Relaxed structures: P63/mmc MoS2(0001) on C2/m AlWO4(20-1)

8 cells of MoS2(0001) on 2 of AlWO4(20-1), with [1-100] along [010]; the film is strained by +3.8% and −0.8% in the plane and −0.2% along its normal. The learned potential PET-MAD placed the film on the substrate, for up to three pairs of terminations. DFT then relaxed up to 6 Å on each side of the interface, with the rest of the substrate held and the rest of the film rigid, and the same atoms of each slab alone.

The strained slab of P63/mmc MoS2(0001) alone (32 Mo and 64 S atoms), relaxed in r2SCAN+rVV10:
96
Lattice="5.7096 0 0 0 12.6005 0 0 0 34.56" pbc="T T F"
S 1.458 0.605 6.493
S 4.313 2.18 6.493
S 1.458 3.755 6.493
S 4.312 5.33 6.493
S 1.458 6.905 6.493
S 4.312 8.48 6.493
S 1.458 10.055 6.493
S 4.312 11.63 6.493
Mo 3.35 0.605 8.031
Mo 0.495 2.18 8.031
Mo 3.35 3.755 8.031
Mo 0.495 5.33 8.031
Mo 3.35 6.905 8.032
Mo 0.495 8.48 8.032
Mo 3.349 10.055 8.032
Mo 0.495 11.63 8.032
S 1.459 0.605 9.571
S 4.313 2.18 9.571
S 1.459 3.755 9.571
S 4.313 5.33 9.571
S 1.458 6.905 9.571
S 4.313 8.48 9.571
S 1.458 10.055 9.571
S 4.313 11.63 9.571
S 3.349 0.604 12.642
S 0.494 2.179 12.642
S 3.349 3.755 12.642
S 0.494 5.33 12.642
S 3.349 6.905 12.642
S 0.494 8.48 12.642
S 3.349 10.055 12.642
S 0.494 11.63 12.642
Mo 1.456 0.605 14.185
Mo 4.311 2.18 14.185
Mo 1.456 3.755 14.185
Mo 4.311 5.33 14.185
Mo 1.456 6.905 14.185
Mo 4.311 8.48 14.185
Mo 1.456 10.055 14.185
Mo 4.311 11.63 14.185
S 3.348 0.604 15.729
S 0.493 2.179 15.729
S 3.348 3.754 15.729
S 0.493 5.329 15.729
S 3.348 6.904 15.729
S 0.493 8.479 15.729
S 3.348 10.055 15.729
S 0.493 11.63 15.729
S 1.455 0.604 18.829
S 4.31 2.179 18.829
S 1.455 3.754 18.829
S 4.31 5.329 18.829
S 1.455 6.904 18.829
S 4.31 8.479 18.829
S 1.455 10.054 18.829
S 4.31 11.629 18.829
Mo 3.349 0.603 20.373
Mo 0.494 2.178 20.373
Mo 3.349 3.753 20.373
Mo 0.494 5.328 20.373
Mo 3.349 6.903 20.373
Mo 0.494 8.478 20.373
Mo 3.349 10.053 20.373
Mo 0.494 11.628 20.373
S 1.456 0.602 21.917
S 4.311 2.177 21.917
S 1.456 3.752 21.917
S 4.311 5.327 21.917
S 1.456 6.902 21.917
S 4.311 8.477 21.917
S 1.456 10.052 21.917
S 4.311 11.627 21.917
S 3.349 0.603 24.969
S 0.494 2.178 24.969
S 3.349 3.753 24.969
S 0.494 5.328 24.969
S 3.349 6.903 24.969
S 0.494 8.478 24.969
S 3.349 10.053 24.969
S 0.494 11.628 24.969
Mo 1.456 0.602 26.513
Mo 4.311 2.177 26.513
Mo 1.456 3.752 26.513
Mo 4.311 5.327 26.513
Mo 1.456 6.902 26.513
Mo 4.311 8.477 26.513
Mo 1.456 10.052 26.513
Mo 4.311 11.627 26.513
S 3.349 0.602 28.055
S 0.494 2.177 28.055
S 3.349 3.752 28.055
S 0.494 5.327 28.055
S 3.349 6.902 28.055
S 0.494 8.477 28.055
S 3.349 10.052 28.055
S 0.494 11.627 28.055
